Relaxed structures: Cmcm YSi(010) on P42/mnm MgTa2O6(101)

6 cells of YSi(010) on 2 of MgTa2O6(101), with [20-1] along [010]; the film is strained by +0.4% and −1.8% in the plane and +0.4% along its normal. The learned potential PET-MAD placed the film on the substrate, for up to three pairs of terminations. DFT then relaxed up to 6 Å on each side of the interface, with the rest of the substrate held and the rest of the film rigid, and the same atoms of each slab alone.

The interface (20 Mg, 120 O, 36 Si, 40 Ta and 36 Y atoms), relaxed in r2SCAN+rVV10:
252
Lattice="-9.4115 0 0 -4.7057 -10.3119 0 0 0 50.4" pbc="T T F"
O -5.237 -0.033 7.084
O -0.531 -0.033 7.084
O -8.119 -6.923 7.266
O -3.413 -6.923 7.266
Mg -9.259 -8.509 7.494
Mg -4.553 -8.509 7.494
O -10.234 -2.702 8.429
O -5.528 -2.702 8.429
Ta -9.578 -0.923 8.63
Ta -4.872 -0.923 8.63
O -10.769 -7.914 8.652
O -6.064 -7.914 8.652
Ta -11.974 -6.155 8.706
Ta -7.268 -6.155 8.706
O -8.043 -4.457 8.708
O -3.337 -4.457 8.708
O -12.983 -9.677 8.83
O -8.277 -9.677 8.83
O -10.345 -5.424 9.63
O -5.639 -5.424 9.63
Ta -9.393 -3.682 9.903
Ta -4.688 -3.682 9.903
O -6.067 -0.295 9.917
O -1.362 -0.295 9.917
Ta -11.722 -8.868 10.044
Ta -7.016 -8.868 10.044
O -8.409 -1.957 9.99
O -3.704 -1.957 9.99
O -8.044 -7.132 10.13
O -3.338 -7.132 10.13
O -10.363 -8.262 11.333
O -5.658 -8.262 11.333
O -10.778 -3.175 11.269
O -6.072 -3.175 11.269
Mg -9.456 -6.378 11.407
Mg -4.751 -6.378 11.407
Mg -7.094 -1.321 11.405
Mg -2.388 -1.321 11.405
O -12.705 -9.738 11.535
O -7.999 -9.738 11.535
O -8.437 -4.566 11.461
O -3.731 -4.566 11.461
O -10.875 -5.776 12.688
O -6.169 -5.776 12.688
O -5.604 -0.621 12.695
O -0.899 -0.621 12.695
Ta -9.412 -9.155 12.784
Ta -4.706 -9.155 12.784
Ta -7.059 -3.999 12.784
Ta -2.353 -3.999 12.784
O -8.461 -7.436 12.97
O -3.756 -7.436 12.97
O -8.009 -2.28 12.97
O -3.303 -2.28 12.97
O -10.814 -8.457 14.002
O -6.109 -8.457 14.002
O -10.362 -3.301 14.002
O -5.656 -3.301 14.002
Ta -11.764 -6.738 14.188
Ta -7.059 -6.738 14.188
Ta -9.412 -1.582 14.188
Ta -4.706 -1.582 14.188
O -13.22 -10.115 14.284
O -8.515 -10.115 14.284
O -7.955 -4.959 14.284
O -3.25 -4.959 14.284
O -10.362 -6.156 15.466
O -5.656 -6.156 15.466
O -6.109 -1 15.466
O -1.403 -1 15.466
Mg -11.764 -9.451 15.58
Mg -7.059 -9.451 15.58
Mg -9.412 -4.295 15.58
Mg -4.706 -4.295 15.58
O -12.714 -7.59 15.693
O -8.009 -7.59 15.693
O -8.461 -2.434 15.693
O -3.756 -2.434 15.693
O -10.308 -8.786 16.875
O -5.603 -8.786 16.875
O -10.868 -3.63 16.875
O -6.162 -3.63 16.875
Ta -9.411 -7.008 16.971
Ta -4.706 -7.008 16.971
Ta -7.059 -1.852 16.971
Ta -2.353 -1.852 16.971
O -8.461 -5.289 17.157
O -3.756 -5.289 17.157
O -8.009 -0.133 17.157
O -3.303 -0.133 17.157
O -10.814 -6.31 18.189
O -6.109 -6.31 18.189
O -5.656 -1.154 18.189
O -0.95 -1.154 18.189
Ta -9.412 -9.746 18.376
Ta -4.706 -9.746 18.376
Ta -7.059 -4.59 18.376
Ta -2.353 -4.59 18.376
O -8.515 -7.968 18.471
O -3.809 -7.968 18.471
O -7.955 -2.812 18.471
O -3.25 -2.812 18.471
O -10.814 -9.164 19.654
O -6.108 -9.164 19.654
O -10.362 -4.008 19.654
O -5.656 -4.008 19.654
Mg -11.764 -7.303 19.767
Mg -7.059 -7.303 19.767
Mg -9.411 -2.147 19.767
Mg -4.706 -2.147 19.767
O -8.009 -5.442 19.88
O -3.303 -5.442 19.88
O -8.461 -0.286 19.88
O -3.756 -0.286 19.88
O -10.308 -6.639 21.063
O -5.603 -6.639 21.063
O -6.162 -1.483 21.063
O -1.456 -1.483 21.063
Ta -11.764 -10.016 21.158
Ta -7.059 -10.016 21.158
Ta -9.412 -4.86 21.158
Ta -4.706 -4.86 21.158
O -12.714 -8.297 21.344
O -8.009 -8.297 21.344
O -8.461 -3.141 21.344
O -3.756 -3.141 21.344
O -10.362 -9.318 22.377
O -5.656 -9.318 22.377
O -10.814 -4.162 22.377
O -6.109 -4.162 22.377
Ta -7.056 -2.439 22.539
Ta -9.409 -7.603 22.593
Ta -4.633 -7.631 22.627
Ta -2.316 -2.429 22.554
O -7.992 -0.677 22.61
O -3.254 -0.654 22.632
O -8.52 -5.829 22.668
O -3.812 -5.834 22.667
O -5.713 -1.78 23.805
Mg -9.412 -10.288 23.901
Mg -7.095 -5.211 23.9
Mg -2.394 -5.18 23.925
O -1.034 -1.91 23.888
Mg -0.091 -0.053 23.875
O -10.739 -7.005 23.95
O -6.081 -7.033 23.98
O -3.391 -3.337 23.952
O -13.126 -8.418 24.1
O -8.416 -8.413 24.133
O -8.013 -3.327 24.074
O -5.734 -4.468 25.173
Ta -4.725 -2.807 25.214
O -6.153 -9.673 25.259
O -10.69 -9.516 25.306
O -10.582 -4.457 25.315
O -8.478 -0.95 25.314
O -3.697 -1 25.329
Ta -6.971 -7.931 25.435
Ta -9.358 -2.868 25.392
O -3.386 -6.166 25.532
Ta -11.65 -7.745 25.571
O -8.011 -6.225 25.753
Ta -7.171 -0.326 26.408
O -5.916 -1.856 26.495
Ta -4.891 -5.509 26.612
O -3.772 -3.708 26.614
Ta -2.489 -0.49 26.621
O -5.675 -7.207 26.744
Ta -9.363 -5.192 26.659
O -1.226 -1.936 26.734
O -12.532 -8.869 26.901
O -10.591 -6.944 26.945
O -8.439 -3.478 27.144
O -7.572 -8.973 27.24
O -5.951 -4.626 27.929
Mg -2.461 -3.238 27.889
Mg -6.799 -2.817 27.98
O -3.418 -1.353 28.009
O -7.7 -0.965 28.096
O -10.483 -4.638 28.214
Y -11.073 -6.527 29.342
Y -7.173 -8.421 29.533
Y -9.462 -3.318 29.796
Y -12.639 -10.108 29.863
Y -5.586 -4.964 29.994
Y -4.024 -1.45 30.042
Si -9.923 -9.167 30.564
Si -4.414 -7.544 30.553
Si -8.343 -5.874 30.589
Si -1.248 -0.641 30.596
Si -2.843 -4.03 30.669
Si -6.752 -2.403 30.718
Si -5.186 -9.239 32.149
Si -9.133 -7.526 32.154
Si -3.64 -5.819 32.175
Si -7.559 -4.121 32.219
Si -2.044 -2.346 32.23
Si -5.981 -0.599 32.209
Y -11.863 -8.349 32.825
Y -6.39 -6.707 32.844
Y -10.308 -4.961 32.81
Y -7.919 -10.054 32.855
Y -4.795 -3.227 32.904
Y -8.728 -1.511 32.858
Y -5.201 -9.245 35.161
Y -9.123 -7.527 35.161
Y -3.633 -5.808 35.161
Y -7.554 -4.089 35.161
Y -2.064 -2.371 35.161
Y -5.986 -0.652 35.161
Si -7.945 -10.103 35.85
Si -11.866 -8.385 35.85
Si -6.376 -6.666 35.85
Si -10.298 -4.947 35.85
Si -4.808 -3.229 35.85
Si -8.729 -1.51 35.85
Si -12.651 -10.104 37.448
Si -7.161 -8.386 37.448
Si -11.082 -6.667 37.448
Si -5.592 -4.948 37.448
Si -9.514 -3.23 37.448
Si -4.024 -1.511 37.448
Y -9.906 -9.246 38.138
Y -4.416 -7.527 38.138
Y -8.338 -5.809 38.138
Y -2.847 -4.09 38.138
Y -6.769 -2.371 38.138
Y -1.279 -0.653 38.138
Y -12.652 -10.106 40.427
Y -7.162 -8.387 40.427
Y -11.083 -6.669 40.427
Y -5.593 -4.95 40.427
Y -9.515 -3.232 40.427
Y -4.025 -1.513 40.427
Si -9.907 -9.248 41.138
Si -4.417 -7.529 41.138
Si -8.338 -5.811 41.138
Si -2.848 -4.092 41.138
Si -6.77 -2.373 41.138
Si -1.28 -0.655 41.138
Si -5.201 -9.25 42.714
Si -9.122 -7.531 42.714
Si -3.632 -5.812 42.714
Si -7.554 -4.094 42.714
Si -2.064 -2.375 42.714
Si -5.985 -0.656 42.714
Y -7.945 -10.11 43.334
Y -11.866 -8.391 43.334
Y -6.376 -6.672 43.334
Y -10.298 -4.954 43.334
Y -4.808 -3.235 43.334
Y -8.729 -1.516 43.334

The strained slab of Cmcm YSi(010) alone (36 Si and 36 Y atoms), relaxed in r2SCAN+rVV10:
72
Lattice="-9.4115 0 0 -4.7057 -10.3119 0 0 0 26.88" pbc="T T F"
Y -12.69 -10.153 6.748
Y -7.2 -8.434 6.748
Y -11.122 -6.716 6.748
Y -5.632 -4.997 6.748
Y -9.553 -3.279 6.748
Y -4.063 -1.56 6.748
Si -9.945 -9.294 7.351
Si -4.455 -7.575 7.351
Si -8.377 -5.856 7.351
Si -2.887 -4.138 7.351
Si -6.808 -2.419 7.351
Si -1.318 -0.701 7.351
Si -5.239 -9.294 8.962
Si -9.161 -7.575 8.962
Si -3.671 -5.857 8.962
Si -7.592 -4.138 8.962
Si -2.102 -2.42 8.962
Si -6.024 -0.701 8.962
Y -7.984 -10.153 9.634
Y -11.905 -8.434 9.634
Y -6.415 -6.716 9.634
Y -10.337 -4.997 9.634
Y -4.847 -3.279 9.634
Y -8.768 -1.56 9.634
Y -5.239 -9.294 11.953
Y -9.16 -7.576 11.953
Y -3.67 -5.857 11.953
Y -7.591 -4.138 11.953
Y -2.101 -2.42 11.953
Y -6.023 -0.701 11.953
Si -7.982 -10.152 12.641
Si -11.903 -8.434 12.641
Si -6.413 -6.715 12.641
Si -10.335 -4.997 12.641
Si -4.845 -3.278 12.641
Si -8.766 -1.559 12.641
Si -12.688 -10.153 14.24
Si -7.198 -8.435 14.24
Si -11.119 -6.716 14.24
Si -5.629 -4.997 14.24
Si -9.551 -3.279 14.24
Si -4.061 -1.56 14.24
Y -9.943 -9.295 14.929
Y -4.453 -7.576 14.929
Y -8.375 -5.858 14.929
Y -2.885 -4.139 14.929
Y -6.806 -2.42 14.929
Y -1.316 -0.702 14.929
Y -12.689 -10.155 17.218
Y -7.199 -8.437 17.218
Y -11.12 -6.718 17.218
Y -5.63 -4.999 17.218
Y -9.552 -3.281 17.218
Y -4.062 -1.562 17.218
Si -9.944 -9.297 17.929
Si -4.454 -7.578 17.929
Si -8.375 -5.86 17.929
Si -2.885 -4.141 17.929
Si -6.807 -2.423 17.929
Si -1.317 -0.704 17.929
Si -5.238 -9.299 19.506
Si -9.159 -7.58 19.506
Si -3.669 -5.862 19.506
Si -7.591 -4.143 19.506
Si -2.101 -2.424 19.506
Si -6.022 -0.706 19.506
Y -7.982 -10.159 20.125
Y -11.904 -8.44 20.125
Y -6.413 -6.721 20.125
Y -10.335 -5.003 20.125
Y -4.845 -3.284 20.125
Y -8.766 -1.566 20.125
